Relaxed structures from a DFT study of these cases:
- an O vacancy with added NH near the interface of amorphous Al2O3 on amorphous InGaZnO4
- an O vacancy near the interface of amorphous Al2O3 on amorphous InGaZnO4

They can include metastable forms and reference structures, such as a clean host or a free molecule. Learned potentials proposed many of the starting structures, and made any amorphous part.

A periodic cell (Al52Ga20HIn20NO157Zn20, charge +4), relaxed in r2SCAN:
271
Lattice="11 0 0 0 11 0 0 0 25.6374" pbc="T T T"
O 7.524 9.454 0.23
Ga 8.289 3.688 0.296
O 0.267 9.882 0.262
In 2.519 3.866 0.447
Zn 6.921 0.237 0.658
Zn 3.531 0.48 0.672
O 5.668 7.15 0.69
Ga 5.75 5.264 1.002
In 9.371 9.063 1.013
O 5.841 3.192 1.143
O 8.935 5.271 1.117
In 3.539 7.452 1.084
In 10.908 6.103 1.16
O 1.362 7.663 1.165
O 3.858 5.245 1.404
O 3.054 2.163 1.64
O 9.033 2.602 1.636
Zn 10.927 2.877 1.613
O 3.313 9.758 1.616
O 0.408 0.96 1.752
Zn 1.427 9.574 1.863
O 0.897 4.429 2.186
O 5.802 0.286 2.37
O 8.759 10.592 2.43
O 9.539 7.554 2.531
Ga 5.76 2.126 2.559
O 6.304 5.415 2.864
Ga 10.332 0.279 3.046
Zn 8.416 5.787 2.955
O 4.15 7.524 3.113
Zn 4.331 4.752 3.286
Ga 2.725 1.991 3.416
Zn 8.783 2.84 3.523
O 0.347 9.711 3.531
In 4.227 9.766 3.492
O 4.496 2.759 3.833
O 0.841 6.675 3.779
O 7.075 2.093 3.885
Ga 0.939 4.813 4.031
Ga 10.588 8.003 3.989
In 7.282 10.798 4.012
O 9.625 4.486 4.106
O 2.932 0.357 4.182
In 5.978 7.092 4.211
Zn 2.66 7.097 4.271
O 6.028 9.162 4.293
O 1.542 2.967 4.434
O 10.061 1.371 4.524
O 2.961 5.178 4.571
O 7.931 6.635 4.968
Zn 1.575 10.234 5.022
O 2.876 8.824 5.098
Ga 5.49 2.193 5.371
O 8.602 9.946 5.426
O 6.255 3.972 5.57
Zn 0.111 2.713 5.744
O 6.311 0.643 5.797
O 10.501 8.086 5.817
O 0.618 4.893 6.032
In 8.928 4.905 6.008
O 4.975 6.872 6.082
In 2.691 4.047 6.332
In 9.69 0.37 6.39
In 8.477 8.102 6.484
O 4.05 2.335 6.575
N 6.785 4.365 6.729
O 0.772 10.753 6.734
O 9.402 2.836 6.808
Zn 0.33 6.636 6.8
In 3.843 8.385 6.887
Zn 2.688 0.949 7.164
O 1.392 2.554 7.271
O 4.073 10.429 7.34
H 6.593 3.618 7.419
Zn 5.441 5.771 7.518
O 9.298 6.281 7.533
O 1.749 7.75 7.649
In 6.348 10.782 7.634
O 7.007 8.755 7.812
O 3.975 4.549 7.943
Ga 0.837 9.365 7.991
O 8.477 0.343 8.095
O 6.179 2.059 8.523
Ga 4.408 2.779 8.528
In 8.261 2.392 8.583
O 10.193 9.124 8.79
In 0.285 3.236 8.944
O 4.293 8.304 9.011
O 3.371 1.26 9.121
Zn 8.434 5.647 9.207
O 6.247 5.943 9.279
Ga 3.893 10.22 9.258
O 2.005 9.863 9.382
O 10.894 1.264 9.523
O 9.326 3.934 9.498
Zn 2.368 7.52 9.565
In 6.396 8.198 9.746
O 5.729 10.485 9.724
In 9.453 10.891 10.04
Zn 1.639 0.65 10.058
O 1.784 4.004 10.063
Ga 10.112 7.953 10.283
O 4.628 3.434 10.359
O 0.605 6.931 10.407
O 8.391 7.203 10.362
Zn 6.112 1.326 10.509
Ga 4.917 5.265 10.48
O 8.107 1.476 10.566
O 3.425 6.414 10.723
Ga 2.973 3.038 11.219
O 9.875 9.419 11.425
O 2.177 1.465 11.669
In 1.276 5.371 11.693
O 3.457 9.374 11.803
In 9.158 2.743 11.893
O 5.982 8.546 11.919
Ga 4.321 7.557 11.979
O 5.596 5.977 12.077
Zn 7.684 6.346 12.131
O 5.24 1.259 12.195
O 10.915 3.733 12.243
O 8.159 4.537 12.394
O 2.934 4.288 12.534
Zn 5.015 10.372 12.453
O 10.159 1.03 12.784
Ga 0.987 1.255 13.051
Ga 9.879 9.015 13.233
O 8.374 7.816 13.295
Ga 2.34 9.108 13.304
O 0.604 8.281 13.445
Zn 4.402 4.96 13.498
O 3.326 7.34 13.478
Ga 5.955 2.046 13.665
O 7.827 2.18 13.708
O 0.6 5.638 13.673
Ga 6.756 8.491 13.82
O 1.608 10.754 13.876
O 5.919 3.85 13.98
Al 0.074 4.019 14.091
Al 7.769 4.084 14.075
O 6.267 10.235 14.058
O 1.021 2.541 14.307
Al 0.671 7.013 14.703
O 9.55 9.961 14.736
In 9.336 1.068 14.842
O 9.443 3.795 14.843
O 7.505 5.619 15.024
O 3.203 9.255 15.058
O 5.772 7.64 15.218
O 5.329 1.48 15.34
Al 3.706 7.536 15.325
O 4.179 5.724 15.356
Al 2.032 10.454 15.625
O 2.036 6.803 15.741
O 10.258 7.26 15.697
Al 6.185 10.964 15.679
O 3.101 3.435 15.812
Al 5.875 5.733 15.848
Al 1.446 2.539 16.067
O 0.684 4.285 16.058
Al 2.483 5.074 16.086
Al 8.675 6.523 16.064
O 7.817 0.359 16.221
Al 9.892 8.996 16.247
O 2.298 1.022 16.283
O 0.588 9.654 16.348
Al 4.624 2.79 16.396
O 8.208 8.264 16.369
O 10.573 1.89 16.467
Al 9.842 3.587 16.674
O 5.792 4.118 16.744
O 5.565 9.771 16.8
Al 6.55 8.248 16.951
O 8.951 5.16 17.2
O 8.111 2.822 17.251
O 3.993 7.687 17.296
O 6.674 6.414 17.375
Al 7.304 4.329 17.628
O 2.799 10.197 17.691
Al 7.905 1.169 17.788
O 4.337 1.965 17.91
O 2.528 5.229 17.857
Al 4.243 9.325 17.869
O 1.568 2.587 18.047
Al 1.078 9.608 18.05
Al 2.684 1.082 18.124
Al 2.762 6.895 18.327
O 10.165 9.098 18.401
O 10.352 3.525 18.496
Al 10.91 1.786 18.626
Al 1.184 4.297 18.643
O 1.391 7.969 18.572
O 6.5 0.545 18.659
O 9.345 0.808 18.736
O 6.764 8.517 18.732
O 0.892 0.199 18.817
O 0.142 5.751 18.922
Al 9.462 5.046 19.212
Al 7.215 6.798 19.159
Al 10.712 7.454 19.223
O 7.484 4.766 19.333
O 8.97 6.854 19.331
Al 5.139 1.541 19.462
Al 9.488 10.283 19.607
O 4.574 9.358 19.655
Al 6.401 9.988 19.805
O 3.366 0.923 19.871
O 3.475 6.748 19.941
O 1.885 4.233 20.344
O 0.449 1.902 20.437
O 5.963 6.405 20.367
O 5.998 2.823 20.452
O 8.021 10.172 20.513
Al 0.985 0.184 20.698
Al 6.159 4.634 20.785
Al 4.854 7.778 20.756
O 5.585 0.371 20.889
O 9.759 4.703 20.941
O 2.113 9.769 20.851
Al 3.787 10.523 20.933
Al 2.963 5.47 21.034
O 0.127 7.475 20.974
O 10.486 10.277 21.028
Al 1.302 2.981 21.472
O 6.202 8.795 21.488
O 4.377 4.581 21.645
Al 6.593 1.669 21.812
Al 0.04 5.748 21.816
Al 1.702 8.197 21.775
O 3.61 8.184 22.034
O 1.797 6.284 22.107
Al 7.608 9.617 22.142
O 8.265 2.32 22.24
O 7.192 4.841 22.296
Al 8.859 4.149 22.385
O 0.982 0.452 22.518
O 2.685 2.438 22.505
O 0.433 3.969 22.627
Al 10.614 10.211 22.847
O 3.871 10.92 22.753
Al 4.134 3.362 22.911
O 7.008 0.098 23.036
O 9.075 9.057 22.986
O 5.603 2.391 23.127
O 9.783 5.928 23.089
Al 2.459 0.827 23.297
O 0.779 8.838 23.274
Al 6.589 5.742 23.696
O 5.023 6.405 23.678
Al 4.132 7.869 23.66
Al 5.349 10.796 23.738
Al 9.264 7.444 23.764
Al 8.673 1.653 23.851
O 9.996 0.494 24.187
O 9.304 3.507 24.205
O 7.571 7.149 24.212
Al 0.08 3.913 24.319
O 5.323 9.098 24.274
O 4.049 3.47 24.686
O 2.803 7.974 24.79
O 2.135 0.502 24.962
Al 5.692 2.602 25.002
Al 1.025 8.36 25.017
O 6.71 4.585 25.082
O 5.179 0.78 25.233
O 7.492 1.925 25.176
O 0.981 5.125 25.213
O 10.258 7.633 25.231
Al 6.521 8.187 25.21
O 0.582 2.558 25.345
Al 0.432 0.713 25.495

A periodic cell (Al52Ga20HIn20NO157Zn20, charge +4), relaxed in r2SCAN:
271
Lattice="11 0 0 0 11 0 0 0 25.6374" pbc="T T T"
Ga 8.305 3.651 0.284
O 7.546 9.474 0.26
O 0.277 9.89 0.277
In 2.538 3.881 0.463
Zn 6.896 0.236 0.67
Zn 3.535 0.492 0.659
O 5.737 7.178 0.714
Ga 5.802 5.295 1.006
In 9.392 9.064 1.02
O 9.002 5.223 1.069
In 10.961 6.102 1.102
In 3.613 7.494 1.074
O 1.419 7.671 1.148
O 5.894 3.202 1.178
O 3.913 5.277 1.408
Zn 10.896 2.872 1.595
O 3.128 2.165 1.659
O 9.001 2.562 1.675
O 3.365 9.791 1.659
O 0.405 0.962 1.769
Zn 1.474 9.582 1.835
O 0.949 4.396 2.111
O 5.887 0.291 2.47
O 9.566 7.516 2.495
Ga 5.825 2.137 2.593
O 8.795 10.488 2.599
O 6.391 5.454 2.901
Zn 8.461 5.753 2.876
Ga 10.374 0.259 3.085
O 4.308 7.564 3.12
Zn 4.403 4.81 3.277
Ga 2.812 1.992 3.425
O 0.404 9.684 3.506
In 4.31 9.794 3.52
Zn 8.849 2.788 3.57
O 0.907 6.644 3.662
O 4.576 2.821 3.871
Ga 0.951 4.791 3.949
Ga 10.655 7.956 3.92
O 7.09 2.13 3.994
O 9.73 4.472 3.996
Zn 2.722 7.094 4.151
In 7.389 10.847 4.183
O 3.014 0.396 4.285
In 6.131 7.153 4.287
O 1.573 2.97 4.366
O 2.977 5.184 4.514
O 6.059 9.257 4.527
O 10.032 1.282 4.593
O 8.084 6.707 5.037
O 2.916 8.792 5.031
Zn 1.607 10.186 4.989
Ga 5.564 2.242 5.402
Zn 0.238 2.507 5.664
O 10.639 8.049 5.739
O 6.699 3.862 5.937
In 9.286 5.077 5.913
O 8.491 10.032 5.863
O 0.592 4.92 5.964
O 6.502 0.858 6.09
O 5.026 6.754 6.064
In 2.708 4.068 6.254
O 4.123 2.412 6.552
In 9.817 0.37 6.749
In 8.76 8.073 6.679
O 0.889 10.719 6.719
N 7.608 3.901 6.774
Zn 0.511 6.653 6.839
In 3.891 8.324 6.806
Zn 2.84 0.908 7
O 9.775 2.574 7.024
O 1.543 2.527 7.178
O 4.206 10.367 7.201
In 6.644 10.386 7.482
O 9.537 6.25 7.624
O 1.888 7.738 7.623
H 5.939 1.662 7.742
Zn 5.317 5.859 7.669
O 3.851 4.617 7.93
O 7.084 8.421 7.86
Ga 0.935 9.342 7.981
O 8.426 0.345 8.348
In 8.14 2.466 8.521
O 10.232 8.962 8.542
O 5.996 2.188 8.564
Ga 4.192 2.886 8.582
In 0.26 3.095 8.792
O 4.388 8.258 8.932
O 3.384 1.2 9.007
Ga 4.006 10.204 9.093
Zn 8.511 5.6 9.226
O 10.987 1.062 9.293
O 6.261 5.824 9.315
O 2.126 9.79 9.355
O 9.343 3.875 9.533
Zn 2.422 7.567 9.596
O 5.822 10.439 9.587
In 6.411 8.134 9.825
Zn 1.726 0.597 10.004
O 1.661 3.965 10.01
Ga 10.1 7.98 10.149
O 8.404 7.168 10.349
In 9.473 0.178 10.405
O 4.496 3.45 10.39
O 0.614 6.985 10.382
Zn 6.079 1.168 10.532
O 7.956 1.686 10.567
Ga 4.924 5.245 10.56
O 3.462 6.431 10.714
Ga 2.827 3.102 11.244
O 9.846 9.387 11.34
O 2.169 1.457 11.627
In 1.131 5.385 11.669
In 9.116 2.938 11.796
O 3.423 9.347 11.834
O 5.959 8.546 11.942
Ga 4.299 7.543 12.024
O 5.576 5.978 12.138
O 5.209 1.211 12.209
Zn 7.671 6.409 12.166
O 10.124 1.008 12.331
O 10.942 3.684 12.26
O 8.132 4.62 12.436
O 2.811 4.346 12.555
Zn 4.909 10.355 12.556
Ga 0.89 1.234 12.93
Ga 9.852 9.033 13.177
O 8.343 7.877 13.294
Ga 2.271 9.077 13.294
O 0.541 8.269 13.442
Zn 4.335 4.922 13.526
O 3.265 7.322 13.491
Ga 5.958 2.017 13.657
O 7.837 2.17 13.67
O 0.429 5.652 13.653
O 1.516 10.748 13.806
Ga 6.731 8.514 13.872
O 5.885 3.819 13.961
Al 0.014 4 14.102
Al 7.719 4.106 14.084
O 6.22 10.251 14.094
O 0.77 2.383 14.317
Al 0.579 6.999 14.707
O 9.54 10.059 14.653
In 9.28 1.148 14.897
O 9.375 3.758 14.866
O 7.455 5.647 15.018
O 3.121 9.262 15.042
O 5.711 7.656 15.227
O 5.316 1.497 15.346
Al 3.633 7.538 15.329
O 4.135 5.724 15.362
Al 1.947 10.476 15.566
O 3.05 3.418 15.746
O 1.967 6.782 15.713
O 10.18 7.301 15.707
Al 6.147 10.981 15.719
Al 5.832 5.764 15.856
O 0.653 4.262 15.973
Al 1.381 2.516 16.052
Al 2.437 5.062 16.067
Al 8.595 6.56 16.105
Al 9.829 9.052 16.198
O 7.791 0.356 16.25
O 2.257 1.017 16.258
O 8.134 8.344 16.305
O 0.52 9.695 16.326
Al 4.582 2.807 16.384
O 10.518 1.891 16.525
Al 9.788 3.592 16.7
O 5.75 4.146 16.748
O 5.502 9.786 16.815
Al 6.501 8.282 16.962
O 8.909 5.16 17.188
O 8.06 2.822 17.261
O 3.937 7.689 17.287
O 6.685 6.451 17.355
Al 7.266 4.333 17.639
O 2.751 10.211 17.698
Al 7.872 1.176 17.82
O 2.499 5.218 17.832
O 4.295 1.981 17.901
Al 4.179 9.326 17.88
O 1.536 2.6 18.024
Al 1.025 9.621 18.033
Al 2.644 1.082 18.116
Al 2.714 6.883 18.333
O 10.14 9.122 18.406
O 10.324 3.54 18.499
O 1.366 7.987 18.549
Al 10.877 1.8 18.632
O 6.454 0.554 18.662
Al 1.163 4.309 18.667
O 6.735 8.531 18.733
O 0.857 0.213 18.813
O 9.308 0.83 18.767
O 0.132 5.766 18.887
Al 9.46 5.078 19.204
Al 7.205 6.817 19.166
Al 10.701 7.462 19.238
O 7.454 4.784 19.333
O 8.95 6.872 19.295
Al 5.098 1.555 19.464
Al 9.472 10.294 19.617
O 4.547 9.366 19.658
Al 6.372 9.998 19.814
O 3.342 0.928 19.871
O 3.447 6.747 19.939
O 1.896 4.235 20.349
O 0.449 1.918 20.43
O 5.948 6.422 20.369
O 5.971 2.838 20.451
O 7.997 10.179 20.508
Al 0.967 0.198 20.698
Al 4.832 7.787 20.746
Al 6.15 4.653 20.792
O 5.564 0.387 20.9
O 9.755 4.739 20.928
O 2.089 9.778 20.861
Al 3.76 10.523 20.941
O 0.103 7.503 20.977
O 10.457 10.323 21.043
Al 2.947 5.486 21.066
Al 1.298 2.99 21.473
O 6.184 8.811 21.494
O 4.38 4.607 21.676
Al 6.588 1.691 21.799
Al 0.04 5.797 21.79
Al 1.67 8.174 21.758
O 3.602 8.195 22.027
O 1.798 6.276 22.149
Al 7.605 9.622 22.137
O 8.261 2.336 22.228
O 7.2 4.851 22.3
Al 8.887 4.169 22.375
O 0.976 0.471 22.526
O 2.683 2.456 22.524
O 0.391 3.944 22.613
Al 10.613 10.217 22.843
O 3.865 10.929 22.769
Al 4.135 3.374 22.925
O 7.029 0.119 23.037
O 9.069 9.065 22.991
O 5.6 2.385 23.14
O 9.8 5.921 23.103
Al 2.452 0.838 23.301
O 0.78 8.852 23.28
Al 4.155 7.909 23.644
Al 6.609 5.756 23.699
O 5.055 6.451 23.724
Al 5.362 10.831 23.728
Al 8.66 1.64 23.828
Al 9.295 7.449 23.754
O 9.99 0.493 24.198
O 9.306 3.492 24.211
O 7.606 7.154 24.225
Al 0.084 3.913 24.305
O 5.359 9.131 24.274
O 4.066 3.474 24.71
O 2.85 8.047 24.801
O 2.133 0.51 24.972
Al 5.709 2.621 25.015
Al 1.058 8.38 25.003
O 6.716 4.587 25.087
O 7.497 1.924 25.179
O 1.023 5.122 25.173
O 10.288 7.643 25.232
Al 6.554 8.206 25.195
O 5.196 0.788 25.256
O 0.577 2.561 25.355
Al 0.423 0.72 25.49

A periodic cell (Al52Ga20HIn20NO157Zn20, charge +4), relaxed in r2SCAN:
271
Lattice="11 0 0 0 11 0 0 0 25.6374" pbc="T T T"
Ga 8.316 3.706 0.32
O 7.543 9.454 0.254
O 0.303 9.881 0.27
In 2.539 3.875 0.466
Zn 6.938 0.238 0.677
Zn 3.563 0.488 0.7
O 5.722 7.122 0.745
In 9.402 9.077 1.02
Ga 5.783 5.234 1.069
In 3.575 7.449 1.102
O 5.872 3.193 1.173
O 8.938 5.288 1.177
In 10.935 6.112 1.181
O 1.396 7.664 1.173
O 3.881 5.244 1.427
O 9.09 2.615 1.628
Zn 10.988 2.873 1.619
O 3.369 9.753 1.635
O 3.087 2.172 1.655
O 0.448 0.957 1.758
Zn 1.479 9.572 1.866
O 0.933 4.44 2.186
O 5.862 0.312 2.398
O 8.821 10.593 2.444
O 9.596 7.578 2.534
Ga 5.86 2.15 2.614
O 6.293 5.333 2.982
Zn 8.498 5.834 3.024
Ga 10.397 0.261 3.07
O 4.18 7.505 3.136
Zn 4.285 4.77 3.317
Ga 2.787 1.985 3.429
Zn 8.902 2.819 3.526
O 0.425 9.71 3.546
In 4.288 9.756 3.515
O 0.866 6.67 3.775
O 7.179 2.122 3.918
O 4.559 2.762 3.872
Ga 10.635 8.017 4.002
In 7.35 10.803 4.028
O 9.735 4.48 4.119
Ga 0.91 4.808 4.052
O 2.993 0.35 4.196
O 6.109 9.143 4.25
Zn 2.672 7.103 4.287
In 6.015 7.085 4.253
O 1.585 2.979 4.397
O 10.111 1.365 4.527
O 2.961 5.191 4.629
H 6.702 4.141 4.912
O 8.011 6.625 4.937
O 2.964 8.805 5.139
Zn 1.651 10.207 5.052
Ga 5.424 2.106 5.437
O 8.668 9.979 5.456
Zn 0.256 2.597 5.718
O 6.27 0.573 5.766
O 6.32 3.843 5.762
O 10.55 8.099 5.822
O 0.608 4.91 6.07
In 9.112 4.899 6.066
O 5.085 6.789 6.14
In 2.712 4.095 6.402
In 9.715 0.42 6.465
In 8.527 8.12 6.5
O 4.013 2.312 6.595
O 0.819 10.768 6.735
O 9.7 2.711 6.948
N 7.182 4.264 6.903
Zn 0.363 6.661 6.855
In 3.911 8.287 6.938
Zn 2.686 0.907 7.198
O 1.481 2.555 7.275
O 4.083 10.365 7.375
Zn 5.681 5.554 7.473
O 9.371 6.34 7.578
O 1.771 7.763 7.655
In 6.314 10.762 7.653
O 7.006 8.746 7.795
O 4.045 4.539 7.971
Ga 0.835 9.372 7.981
O 8.37 0.457 8.061
In 7.976 2.594 8.351
Ga 4.368 2.742 8.548
O 6.022 1.876 8.57
O 10.146 9.166 8.711
In 0.138 3.152 8.819
O 3.328 1.194 9.147
O 4.27 8.266 9.064
Zn 8.42 5.662 9.212
O 6.223 5.964 9.325
Ga 3.878 10.19 9.294
O 1.98 9.802 9.416
O 10.908 1.192 9.489
O 9.202 3.912 9.47
Zn 2.311 7.595 9.608
In 6.375 8.182 9.735
O 5.722 10.39 9.784
O 1.607 3.97 10.025
In 9.342 10.97 9.956
Zn 1.612 0.601 10.09
Ga 10.049 8.021 10.225
O 4.522 3.44 10.364
Ga 4.822 5.274 10.402
O 0.531 6.988 10.39
O 8.35 7.234 10.35
Zn 6.094 1.267 10.518
O 8.041 1.546 10.501
O 3.318 6.402 10.732
Ga 2.848 3.065 11.165
O 9.799 9.488 11.363
In 1.174 5.389 11.628
O 2.134 1.474 11.679
In 9.08 2.775 11.808
O 3.432 9.376 11.795
O 5.502 5.938 12.05
Ga 4.271 7.535 11.976
O 5.944 8.495 11.968
Zn 7.601 6.374 12.099
O 5.22 1.234 12.201
O 10.812 3.774 12.252
O 8.126 4.583 12.399
Zn 5.012 10.348 12.444
O 2.831 4.302 12.511
O 10.117 1.092 12.779
Ga 0.944 1.264 13.05
Ga 9.832 9.037 13.162
O 8.345 7.821 13.28
Ga 2.31 9.132 13.295
O 0.564 8.31 13.408
Zn 4.338 4.941 13.458
O 3.278 7.361 13.481
O 0.558 5.655 13.64
Ga 5.92 2.05 13.654
O 7.787 2.212 13.695
Ga 6.727 8.49 13.824
O 1.567 10.769 13.884
O 5.875 3.863 13.967
Al 0.03 4.044 14.091
Al 7.736 4.098 14.073
O 6.254 10.238 14.071
O 1.004 2.574 14.288
Al 0.646 7.033 14.658
O 9.517 9.982 14.676
In 9.295 1.095 14.812
O 9.406 3.82 14.85
O 7.469 5.627 15.029
O 3.165 9.268 15.061
O 5.745 7.647 15.233
O 5.314 1.494 15.345
O 4.143 5.73 15.335
Al 3.67 7.546 15.318
Al 1.995 10.465 15.631
O 1.996 6.814 15.721
O 10.231 7.275 15.655
Al 6.171 10.975 15.683
O 3.076 3.444 15.815
Al 5.838 5.748 15.844
O 0.659 4.302 16.046
Al 8.659 6.53 16.048
Al 1.417 2.553 16.059
Al 2.451 5.088 16.075
O 7.808 0.373 16.221
Al 9.86 9.011 16.163
O 2.267 1.035 16.285
O 10.549 1.91 16.436
Al 4.601 2.799 16.399
O 8.191 8.275 16.365
O 0.535 9.677 16.354
Al 9.818 3.601 16.674
O 5.767 4.131 16.742
O 5.548 9.784 16.81
Al 6.532 8.256 16.955
O 8.94 5.183 17.202
O 8.092 2.844 17.255
O 3.966 7.696 17.29
O 6.653 6.419 17.384
Al 7.284 4.356 17.624
O 2.764 10.203 17.687
Al 7.902 1.186 17.789
O 2.503 5.244 17.848
O 4.319 1.972 17.916
Al 4.214 9.336 17.866
Al 2.663 1.089 18.129
O 1.547 2.598 18.051
Al 1.032 9.614 18.059
Al 2.747 6.904 18.331
O 10.338 3.538 18.498
O 10.17 9.111 18.468
O 1.379 7.976 18.575
O 6.498 0.56 18.661
O 9.341 0.83 18.748
Al 10.905 1.804 18.66
Al 1.178 4.307 18.655
O 6.76 8.524 18.736
O 0.883 0.213 18.834
O 0.135 5.758 18.956
Al 9.447 5.052 19.225
Al 7.206 6.807 19.164
Al 10.701 7.469 19.243
O 7.476 4.774 19.337
O 8.961 6.858 19.351
Al 5.134 1.553 19.468
Al 9.489 10.307 19.634
O 4.566 9.367 19.653
Al 6.398 10 19.804
O 3.353 0.931 19.879
O 3.476 6.751 19.938
O 1.901 4.234 20.347
O 5.962 6.411 20.379
O 0.454 1.916 20.459
O 5.997 2.829 20.468
O 8.015 10.185 20.523
Al 0.995 0.194 20.717
Al 6.162 4.64 20.802
Al 4.853 7.788 20.755
O 5.579 0.38 20.888
O 2.119 9.772 20.868
Al 3.793 10.535 20.94
O 9.754 4.703 20.954
Al 2.971 5.477 21.039
O 0.125 7.483 20.993
O 10.484 10.309 21.058
Al 1.325 2.988 21.488
O 6.199 8.802 21.491
O 4.383 4.595 21.665
Al 6.597 1.668 21.831
Al 0.04 5.749 21.825
Al 1.709 8.203 21.791
O 3.619 8.169 22.047
O 1.798 6.29 22.105
Al 7.61 9.619 22.15
O 8.273 2.324 22.265
O 7.195 4.848 22.315
Al 8.861 4.154 22.404
O 1.005 0.461 22.537
O 2.706 2.447 22.524
O 0.449 3.981 22.633
O 3.887 10.914 22.767
Al 4.152 3.375 22.936
Al 10.626 10.222 22.87
O 7 0.094 23.038
O 9.08 9.063 22.998
O 5.62 2.404 23.146
O 9.785 5.933 23.096
Al 2.483 0.832 23.317
O 0.792 8.844 23.288
Al 6.604 5.738 23.729
O 5.037 6.396 23.717
Al 4.152 7.864 23.673
Al 9.277 7.451 23.778
Al 5.359 10.783 23.762
Al 8.701 1.67 23.878
O 10.015 0.499 24.206
O 9.327 3.517 24.224
O 7.587 7.148 24.234
Al 0.106 3.915 24.328
O 5.343 9.084 24.304
O 4.073 3.476 24.711
O 2.827 7.972 24.803
O 2.171 0.499 24.981
Al 5.717 2.602 25.024
Al 1.05 8.357 25.03
O 6.739 4.584 25.112
O 5.202 0.78 25.248
O 7.514 1.927 25.196
O 0.996 5.133 25.221
O 10.279 7.634 25.241
Al 6.543 8.176 25.249
O 0.619 2.557 25.342
Al 0.467 0.712 25.509
